Relaxed crystal structures

Ca2CdAs2 (Cmc21), relaxed in HSE06+D3:
{"group": "Cmc2_1", "cell": {"a": 4.271, "b": 16.266, "c": 6.842}, "sites": [["Ca", "4a", 0, 0.0292, 0], ["Ca", "4a", 0, 0.1982, 0.3272], ["Cd", "4a", 0, 0.3986, 0.1689], ["As", "4a", 0, 0.1817, 0.7841], ["As", "4a", 0, 0.4355, 0.7839]]}

Sr2CdAs2 (Cmc21), relaxed in HSE06+D3:
{"group": "Cmc2_1", "cell": {"a": 4.405, "b": 16.694, "c": 7.399}, "sites": [["Sr", "4a", 0, 0.0339, 0], ["Sr", "4a", 0, 0.2023, 0.3365], ["Cd", "4a", 0, 0.4032, 0.1576], ["As", "4a", 0, 0.1766, 0.7526], ["As", "4a", 0, 0.4369, 0.7912]]}

Ba2CdAs2 (Cmc21), relaxed in HSE06+D3:
{"group": "Cmc2_1", "cell": {"a": 4.542, "b": 17.095, "c": 7.932}, "sites": [["Ba", "4a", 0, 0.0401, 0], ["Ba", "4a", 0, 0.2039, 0.3324], ["Cd", "4a", 0, 0.4059, 0.1475], ["As", "4a", 0, 0.1729, 0.7268], ["As", "4a", 0, 0.4407, 0.7991]]}
